Relaxed surfaces of In4Nb7Mo5O24 (Cm)

Miller indices refer to the conventional cell with roughly a = 10.3 Å, b = 17.9 Å, c = 7.0 Å, beta = 101.6°. A slab's termination, or an adsorbate's site, needn't be the most stable one. Unless it was free, the lattice is the bulk crystal's, which may come from another functional.

A (001) slab (8 In, 10 Mo, 14 Nb and 48 O atoms, net moment 2 μB), relaxed in r2SCAN with the first 28 atoms held:
80
Lattice="10.3146 0 0 5.1573 9.0851 0 0 0 28.4276" pbc="T T F"
O 1.46 1.495 12.118
O 6.641 1.545 12.11
O 4.07 2.995 12.104
O 9.252 2.953 12.064
O 4.094 6.133 12.064
O 9.227 6.09 12.104
O 11.798 7.541 12.11
O 6.617 7.59 12.118
O 4.233 0 12.414
O 6.864 4.533 12.422
O 12.021 4.552 12.422
O 9.236 0 12.523
In 8.827 4.309 14.146
In 3.67 4.776 14.146
In 0.857 0 14.282
In 5.944 0 14.294
O 9.76 0 16.786
O 7.105 1.523 16.839
O 1.921 1.622 16.754
O 4.533 2.91 16.783
O 9.641 2.89 16.809
O 4.484 6.195 16.809
O 9.691 6.175 16.783
O 7.078 7.463 16.754
O 12.262 7.562 16.839
O 4.596 0 17.013
O 12.354 4.534 17.001
O 7.197 4.551 17.001
In 2.082 0 7.976
In 7.241 0 8.08
O 0.708 0 9.848
O 3.103 1.571 9.83
O 8.26 7.514 9.83
O 8.243 1.467 9.887
O 5.726 2.901 9.901
O 10.829 2.885 9.92
O 5.672 6.2 9.92
O 10.883 6.184 9.901
O 13.4 7.618 9.887
O 5.789 0 10.074
O 3.237 4.528 10.119
O 8.394 4.557 10.119
Mo 9.952 1.266 11.046
Nb 2.107 3.098 11.05
Nb 7.351 3.131 11.023
Mo 10.32 4.528 11.04
Mo 5.163 4.557 11.04
Nb 7.264 5.987 11.05
Nb 12.508 5.954 11.023
Mo 4.795 7.819 11.046
Mo 2.557 0 11.066
Nb 4.7 1.459 11.056
Nb 9.857 7.627 11.056
Nb 7.704 0 11.2
Mo 1.367 0 17.859
Nb 6.146 3.109 17.914
Nb 11.232 3.105 17.945
Mo 9.123 4.533 17.937
Mo 3.966 4.552 17.937
Nb 6.075 5.981 17.945
Nb 11.304 5.976 17.914
Mo 8.771 1.252 17.962
Nb 3.526 1.454 17.969
Nb 8.683 7.631 17.969
Mo 13.929 7.833 17.962
Nb 6.499 0 18.055
O 10.633 1.463 18.937
O 5.476 7.622 18.937
O 5.449 1.574 18.967
O 2.872 3.008 19.001
O 8.054 2.97 18.968
O 8.029 6.077 19.001
O 13.212 6.116 18.968
O 10.606 7.511 18.967
O 3.03 0 19.253
O 5.678 4.524 19.312
O 10.835 4.561 19.312
O 8.04 0 19.39
In 7.589 4.229 20.913
In 12.746 4.856 20.913

A (001) slab (8 In, 10 Mo, 14 Nb and 48 O atoms, net moment 4 μB), relaxed in r2SCAN with the first 18 atoms held:
80
Lattice="10.3146 0 0 5.1573 9.0851 0 0 0 28.5636" pbc="T T F"
O 6.641 1.545 12.246
O 4.07 2.995 12.24
O 9.252 2.953 12.2
O 4.094 6.133 12.2
O 9.227 6.09 12.24
O 11.798 7.541 12.246
O 1.46 1.495 12.254
O 6.617 7.59 12.254
O 4.233 0 12.549
O 6.864 4.533 12.558
O 12.021 4.552 12.558
O 9.236 0 12.659
In 8.827 4.309 14.282
In 3.67 4.776 14.282
In 0.857 0 14.418
In 5.944 0 14.43
O 9.641 2.89 16.945
O 4.484 6.195 16.945
In 2.237 0.026 8.161
In 7.232 0.024 8.234
In 9.895 4.508 8.25
O 3.128 1.519 9.885
O 10.874 6.09 9.918
O 8.298 7.527 9.883
O 0.676 0.003 10.041
O 5.741 2.936 10.024
O 10.835 2.934 9.976
O 13.435 7.636 10.033
O 8.277 1.471 10.052
O 5.699 6.215 10.06
O 5.831 0 10.166
O 3.263 4.53 10.207
O 8.432 4.538 10.211
Nb 12.495 5.926 11.132
Mo 9.978 1.288 11.204
Nb 4.693 1.439 11.162
Nb 2.145 3.096 11.161
Nb 7.331 3.133 11.183
Mo 5.176 4.57 11.169
Nb 7.303 6.024 11.196
Nb 9.871 7.631 11.16
Mo 4.805 7.813 11.2
Mo 7.771 9.072 11.216
Mo 10.362 4.528 11.25
Nb 12.861 9.073 11.339
O 9.761 0.086 16.693
O 7.106 7.515 16.654
O 9.65 6.22 16.845
O 7.055 1.58 16.952
O 7.102 4.601 16.998
O 12.205 7.635 16.965
O 4.496 0.135 17.109
O 4.579 3.018 17.112
O 12.198 4.526 17.093
O 2.001 1.546 17.151
Nb 8.623 7.74 17.946
Mo 8.781 1.25 18.006
Mo 9.056 4.59 18.014
Nb 11.218 6.025 18.047
Nb 6.139 6.353 18.018
Mo 14.019 7.88 17.994
Nb 6.427 0.05 18.141
Nb 6.375 3.233 18.097
Mo 3.67 4.657 18.102
Mo 6.231 8.884 18.057
Nb 3.595 1.677 18.249
Nb 11.143 3.121 18.195
O 7.977 6.161 18.944
O 8.009 2.942 19.044
O 13.105 6.276 19.048
O 10.504 7.618 19.025
O 10.477 1.484 19.098
O 5.446 1.596 19.106
O 5.504 4.622 19.135
O 2.842 0.115 19.222
O 2.765 3.096 19.221
O 10.705 4.638 19.405
O 5.231 7.569 19.385
O 13.127 9.034 19.455
In 13.805 7.288 21.149
